Relaxed structures: Fm-3m NaF(100) on P63/mmc MoS2(0001)

5 cells of NaF(100) on 6 of MoS2(0001), with [011] along [11-20]; the film is strained by +2.6% and −1.2% in the plane and +0.0% along its normal. The learned potential PET-MAD placed the film on the substrate, for up to three pairs of terminations. DFT then relaxed up to 6 Å on each side of the interface, with the rest of the substrate held and the rest of the film rigid, and the same atoms of each slab alone.

The interface (40 F, 24 Mo, 40 Na and 48 S atoms), relaxed in r2SCAN+rVV10:
152
Lattice="3.1748 0 0 0 16.4966 0 0 0 53.76" pbc="T T F"
S 1.586 0.918 6.526
S 3.174 3.667 6.526
S 1.586 6.417 6.526
S 3.174 9.166 6.526
S 1.586 11.916 6.526
S 3.174 14.665 6.526
Mo 3.173 1.833 8.082
Mo 1.585 4.583 8.082
Mo 3.173 7.332 8.082
Mo 1.585 10.082 8.082
Mo 3.173 12.831 8.082
Mo 1.585 15.58 8.082
S 1.585 0.918 9.637
S 3.173 3.668 9.637
S 1.585 6.417 9.637
S 3.173 9.167 9.637
S 1.585 11.916 9.637
S 3.173 14.665 9.637
S 0 1.833 12.687
S 1.587 4.582 12.687
S 0 7.332 12.687
S 1.587 10.081 12.687
S 0 12.831 12.687
S 1.587 15.58 12.687
Mo 1.587 0.916 14.243
Mo 0 3.666 14.243
Mo 1.587 6.415 14.243
Mo 0 9.165 14.243
Mo 1.587 11.914 14.243
Mo 0 14.664 14.243
S 0 1.833 15.799
S 1.587 4.582 15.799
S 0 7.332 15.799
S 1.587 10.081 15.799
S 0 12.831 15.799
S 1.587 15.58 15.799
S 1.587 0.916 18.889
S 0 3.666 18.889
S 1.587 6.415 18.889
S 0 9.165 18.889
S 1.587 11.914 18.889
S 0 14.664 18.889
Mo 0 1.833 20.444
Mo 1.587 4.582 20.444
Mo 0 7.332 20.444
Mo 1.587 10.081 20.444
Mo 0 12.831 20.444
Mo 1.587 15.58 20.444
S 1.587 0.916 22
S 0 3.666 22
S 1.587 6.415 22
S 0 9.165 22
S 1.587 11.914 22
S 0 14.664 22
S 1.583 15.588 25.047
S 0 1.851 25.069
S 1.585 4.595 25.101
S 3.174 7.333 25.113
S 1.585 10.072 25.092
S 0 12.825 25.059
Mo 1.587 0.917 26.612
Mo 3.173 3.666 26.648
Mo 1.588 11.923 26.623
Mo 3.17 14.667 26.6
Mo 1.586 6.417 26.669
Mo 3.172 9.173 26.658
S 0.003 1.815 28.178
S 1.584 4.572 28.21
S 3.174 7.343 28.219
S 1.583 10.108 28.201
S 0.003 12.85 28.17
S 1.58 15.576 28.156
Na 0.767 0.823 31.242
F 2.336 2.477 31.234
Na 0.758 4.123 31.239
F 2.355 5.77 31.229
Na 0.77 7.414 31.244
F 2.359 9.058 31.233
Na 0.761 10.707 31.243
F 2.336 12.357 31.238
Na 0.764 14.011 31.244
F 2.37 15.667 31.243
F 0.762 0.821 33.522
Na 2.347 2.47 33.518
F 0.761 4.12 33.521
Na 2.351 5.767 33.516
F 0.764 7.416 33.524
Na 2.351 9.064 33.518
F 0.763 10.713 33.523
Na 2.351 12.363 33.519
F 0.763 14.014 33.523
Na 2.35 15.665 33.52
Na 0.765 0.821 35.803
F 2.352 2.47 35.806
Na 0.765 4.12 35.803
F 2.352 5.769 35.806
Na 0.764 7.418 35.804
F 2.351 9.067 35.807
Na 0.762 10.716 35.804
F 2.35 12.367 35.807
Na 0.762 14.016 35.804
F 2.351 15.667 35.806
F 0.765 0.82 38.089
Na 2.352 2.47 38.089
F 0.765 4.12 38.089
Na 2.352 5.769 38.089
F 0.765 7.419 38.089
Na 2.352 9.069 38.089
F 0.765 10.718 38.089
Na 2.352 12.368 38.089
F 0.765 14.017 38.089
Na 2.352 15.667 38.089
Na 0.765 0.82 40.361
F 2.352 2.47 40.361
Na 0.765 4.12 40.361
F 2.352 5.769 40.361
Na 0.765 7.419 40.361
F 2.352 9.069 40.361
Na 0.765 10.718 40.361
F 2.352 12.368 40.361
Na 0.765 14.017 40.361
F 2.352 15.667 40.361
F 0.765 0.82 42.634
Na 2.352 2.47 42.634
F 0.765 4.12 42.634
Na 2.352 5.769 42.634
F 0.765 7.419 42.634
Na 2.352 9.069 42.634
F 0.765 10.718 42.634
Na 2.352 12.368 42.634
F 0.765 14.017 42.634
Na 2.352 15.667 42.634
Na 0.771 0.823 44.922
F 2.36 2.473 44.917
Na 0.771 4.122 44.922
F 2.36 5.772 44.917
Na 0.771 7.421 44.922
F 2.36 9.072 44.917
Na 0.771 10.721 44.922
F 2.36 12.371 44.917
Na 0.771 14.02 44.922
F 2.36 15.67 44.917
F 0.767 0.818 47.226
Na 2.353 2.467 47.192
F 0.767 4.117 47.226
Na 2.353 5.766 47.192
F 0.767 7.417 47.226
Na 2.353 9.066 47.192
F 0.767 10.716 47.226
Na 2.353 12.365 47.192
F 0.767 14.015 47.226
Na 2.353 15.664 47.192

The strained slab of Fm-3m NaF(100) alone (40 F and 40 Na atoms), relaxed in r2SCAN+rVV10:
80
Lattice="3.1748 0 0 0 16.4966 0 0 0 30.24" pbc="T T F"
Na 0.771 0.823 7.144
F 2.357 2.473 7.128
Na 0.769 4.122 7.145
F 2.356 5.773 7.129
Na 0.768 7.421 7.144
F 2.358 9.072 7.127
Na 0.772 10.721 7.144
F 2.359 12.371 7.128
Na 0.771 14.02 7.144
F 2.359 15.67 7.128
F 0.771 0.826 9.423
Na 2.358 2.475 9.42
F 0.77 4.124 9.423
Na 2.356 5.775 9.421
F 0.769 7.424 9.423
Na 2.356 9.073 9.419
F 0.771 10.723 9.422
Na 2.359 12.373 9.419
F 0.772 14.023 9.423
Na 2.358 15.673 9.419
Na 0.773 0.826 11.707
F 2.362 2.477 11.707
Na 0.777 4.126 11.708
F 2.359 5.776 11.707
Na 0.771 7.425 11.708
F 2.358 9.075 11.707
Na 0.77 10.724 11.706
F 2.359 12.375 11.706
Na 0.77 14.024 11.708
F 2.36 15.674 11.707
F 0.772 0.829 13.991
Na 2.359 2.478 13.991
F 0.772 4.128 13.991
Na 2.359 5.778 13.991
F 0.772 7.427 13.991
Na 2.359 9.077 13.991
F 0.772 10.727 13.991
Na 2.359 12.376 13.991
F 0.772 14.026 13.991
Na 2.359 15.676 13.991
Na 0.772 0.829 16.264
F 2.359 2.478 16.264
Na 0.772 4.128 16.264
F 2.359 5.778 16.264
Na 0.772 7.427 16.264
F 2.359 9.077 16.264
Na 0.772 10.727 16.264
F 2.359 12.376 16.264
Na 0.772 14.026 16.264
F 2.359 15.676 16.264
F 0.772 0.829 18.536
Na 2.359 2.478 18.536
F 0.772 4.128 18.536
Na 2.359 5.778 18.536
F 0.772 7.427 18.536
Na 2.359 9.077 18.536
F 0.772 10.727 18.536
Na 2.359 12.376 18.536
F 0.772 14.026 18.536
Na 2.359 15.676 18.536
Na 0.778 0.831 20.825
F 2.367 2.481 20.82
Na 0.778 4.131 20.825
F 2.367 5.781 20.82
Na 0.778 7.43 20.825
F 2.367 9.08 20.82
Na 0.778 10.729 20.825
F 2.367 12.379 20.82
Na 0.778 14.029 20.825
F 2.367 15.679 20.82
F 0.773 0.827 23.129
Na 2.36 2.475 23.094
F 0.773 4.126 23.129
Na 2.36 5.775 23.094
F 0.773 7.425 23.129
Na 2.36 9.074 23.094
F 0.773 10.725 23.129
Na 2.36 12.373 23.094
F 0.773 14.024 23.129
Na 2.36 15.673 23.094
